Relaxed structures: Im-3m Ta(100) on P-6m2 TaN(10-10)

4 cells of Ta(100) on 5 of TaN(10-10), with [010] along [1-21-6]; the film is strained by −0.5% and −2.2% in the plane and +2.1% along its normal. The learned potential PET-MAD placed the film on the substrate, for up to three pairs of terminations. DFT then relaxed up to 6 Å on each side of the interface, with the rest of the substrate held and the rest of the film rigid, and the same atoms of each slab alone.

The interface (N25Ta53), relaxed in r2SCAN+rVV10:
78
Lattice="-5.7615 2.9305 0 -2.8808 -5.861 0 0 0 35.84" pbc="T T F"
Ta -2.88 -5.859 6.542
Ta -5.761 -2.929 6.542
Ta -2.88 -2.929 6.542
Ta -5.761 0.002 6.542
Ta -2.88 0.002 6.542
N -4.322 -4.394 7.377
N -7.203 -1.464 7.377
N -4.322 -1.464 7.377
N -1.442 -1.464 7.377
N -4.322 1.467 7.377
Ta -5.76 -4.396 9.06
Ta -2.879 -4.396 9.06
Ta -5.76 -1.465 9.06
Ta -2.879 -1.465 9.06
Ta -5.76 1.465 9.06
N -7.205 -2.932 9.911
N -4.324 -2.932 9.911
N -1.443 -2.932 9.911
N -4.324 -0.001 9.911
N -1.443 -0.001 9.911
Ta -5.761 -2.93 11.594
Ta -2.881 -2.93 11.594
Ta -5.761 0 11.594
Ta -2.881 0 11.594
Ta 0 0 11.594
N -4.321 -4.396 12.44
N -7.202 -1.465 12.44
N -4.321 -1.465 12.44
N -1.44 -1.465 12.44
N -4.321 1.465 12.44
Ta -5.764 -4.392 14.141
Ta -2.881 -4.396 14.135
Ta -5.76 -1.469 14.141
Ta -2.881 -1.469 14.133
Ta -5.762 1.469 14.133
N -7.192 -2.923 14.989
N -4.332 -2.937 14.989
N -7.191 0.004 14.974
N -4.322 0 14.972
N -1.452 -0.004 14.974
Ta -2.892 -5.84 16.681
Ta -2.871 -2.95 16.681
Ta -5.762 -2.93 16.727
Ta -5.749 0.023 16.68
Ta -2.895 -0.022 16.68
N -4.361 -4.426 17.404
N -4.289 -1.506 17.399
N -1.441 -1.465 17.441
N -7.164 -1.433 17.405
N -4.355 1.507 17.4
Ta -3.534 -1.805 19.305
Ta -6.851 -0.685 19.317
Ta -1.796 0.688 19.317
Ta -5.113 1.807 19.304
Ta -5.764 -2.928 21.003
Ta -4.324 0.002 21.148
Ta -2.884 -4.393 21.157
Ta -1.443 -1.463 21.225
Ta -3.636 -2.182 22.796
Ta -6.496 -0.758 22.8
Ta -2.153 0.762 22.8
Ta -5.013 2.187 22.797
Ta -2.884 -4.394 24.454
Ta -5.765 -2.928 24.454
Ta -1.444 -1.463 24.454
Ta -4.325 0.002 24.454
Ta -3.607 -2.197 26.16
Ta -6.487 -0.732 26.16
Ta -2.166 0.734 26.16
Ta -5.047 2.199 26.16
Ta -2.889 -4.395 27.846
Ta -5.769 -2.93 27.846
Ta -1.448 -1.465 27.846
Ta -4.329 0.001 27.846
Ta -3.61 -2.196 29.329
Ta -6.491 -0.731 29.329
Ta -2.17 0.734 29.329
Ta -5.05 2.2 29.329

The strained slab of Im-3m Ta(100) alone (Ta28), relaxed in r2SCAN+rVV10:
28
Lattice="-5.7615 2.9305 0 -2.8808 -5.861 0 0 0 23.04" pbc="T T F"
Ta -3.629 -2.172 6.644
Ta -6.51 -0.707 6.644
Ta -2.189 0.758 6.644
Ta -5.07 2.224 6.644
Ta -2.909 -4.37 8.147
Ta -5.789 -2.905 8.147
Ta -1.468 -1.439 8.147
Ta -4.349 0.026 8.147
Ta -3.628 -2.172 9.814
Ta -6.509 -0.707 9.814
Ta -2.188 0.758 9.814
Ta -5.069 2.224 9.814
Ta -2.908 -4.37 11.517
Ta -5.788 -2.905 11.517
Ta -1.467 -1.44 11.517
Ta -4.348 0.026 11.517
Ta -3.63 -2.173 13.222
Ta -6.511 -0.708 13.222
Ta -2.19 0.757 13.222
Ta -5.07 2.222 13.222
Ta -2.912 -4.372 14.908
Ta -5.793 -2.906 14.908
Ta -1.472 -1.441 14.908
Ta -4.352 0.024 14.908
Ta -3.633 -2.173 16.391
Ta -6.514 -0.708 16.391
Ta -2.193 0.758 16.391
Ta -5.074 2.223 16.391
